Relaxed crystal structures

Ge3Ir2Se3 (R-3), relaxed in r2SCAN+rVV10:
{"group": "R-3", "cell": {"a": 12.113, "c": 14.92}, "sites": [["Ir", "6c", 0, 0, 0.247], ["Ir", "18f", 0.3322, 0.1691, 0.4175], ["Ge", "18f", 0.8382, 0.0102, 0.1598], ["Ge", "18f", 0.938, 0.2101, 0.5599], ["Se", "18f", 0.9297, 0.2123, 0.07], ["Se", "18f", 0.8371, 0.0241, 0.6657]]}

GeIrSe (P21/c), relaxed in r2SCAN+rVV10:
{"group": "P2_1/c", "cell": {"a": 6.121, "b": 6.114, "c": 6.189, "beta": 112.5}, "sites": [["Ir", "4e", 0.2747, -0.0032, 0.2969], ["Se", "4e", 0.3397, 0.3757, 0.1931], ["Ge", "4e", 0.1407, 0.6373, 0.384]]}

GeOsSe (Pmn21), relaxed in r2SCAN+rVV10:
{"group": "Pmn2_1", "cell": {"a": 3.035, "b": 5.493, "c": 6.235}, "sites": [["Os", "2a", 0, 0.7398, 0], ["Ge", "2a", 0, 0.9338, 0.3473], ["Se", "2a", 0, 0.5806, 0.6213]]}

Ir4Ge3As2Se3 (P1), relaxed in r2SCAN+rVV10:
{"group": "P1", "cell": {"a": 6.114, "b": 6.12, "c": 6.228, "alpha": 89.75, "beta": 113.47, "gamma": 90.19}, "sites": [["Ir", "1a", 0.2288, 0.0031, 0.7087], ["Ir", "1a", 0.7697, 0.501, 0.792], ["Ir", "1a", 0.7746, 0.9974, 0.2909], ["Ir", "1a", 0.2294, 0.4976, 0.2091], ["As", "1a", 0.1632, 0.1279, 0.3188], ["Ge", "1a", 0.8444, 0.6406, 0.1756], ["Ge", "1a", 0.8438, 0.8575, 0.6769], ["Ge", "1a", 0.1557, 0.3581, 0.8255], ["Se", "1a", 0.3389, 0.6188, 0.6305], ["Se", "1a", 0.6572, 0.118, 0.8697], ["Se", "1a", 0.6618, 0.3797, 0.3693], ["As", "1a", 0.344, 0.8728, 0.1281]]}

GeRuSe (Pmn21), relaxed in r2SCAN+rVV10:
{"group": "Pmn2_1", "cell": {"a": 3.011, "b": 5.491, "c": 6.226}, "sites": [["Ru", "2a", 0, 0.7403, 0], ["Ge", "2a", 0, 0.9316, 0.3485], ["Se", "2a", 0, 0.5791, 0.6206]]}

GeIrSe (Pbca), relaxed in r2SCAN+rVV10:
{"group": "Pbca", "cell": {"a": 6.149, "b": 6.134, "c": 11.263}, "sites": [["Ir", "8c", -0.0005, 0.1148, 0.3856], ["Ge", "8c", 0.8539, 0.2559, 0.0731], ["Se", "8c", 0.114, 0.0033, 0.1756]]}

GeIrSe (Pca21), relaxed in r2SCAN+rVV10:
{"group": "Pca2_1", "cell": {"a": 6.004, "b": 6.002, "c": 5.953}, "sites": [["Ir", "4a", -0.0018, 0.2511, 0], ["Ge", "4a", 0.6313, 0.8784, 0.6237], ["Se", "4a", 0.384, 0.634, 0.3833]]}

IrAsSe (Pca21), no spin, relaxed in r2SCAN+rVV10:
{"group": "Pca2_1", "cell": {"a": 5.953, "b": 5.967, "c": 5.945}, "sites": [["Ir", "4a", 0.0057, 0.2438, 0], ["As", "4a", 0.6203, 0.8731, 0.6227], ["Se", "4a", 0.3838, 0.6351, 0.3868]]}
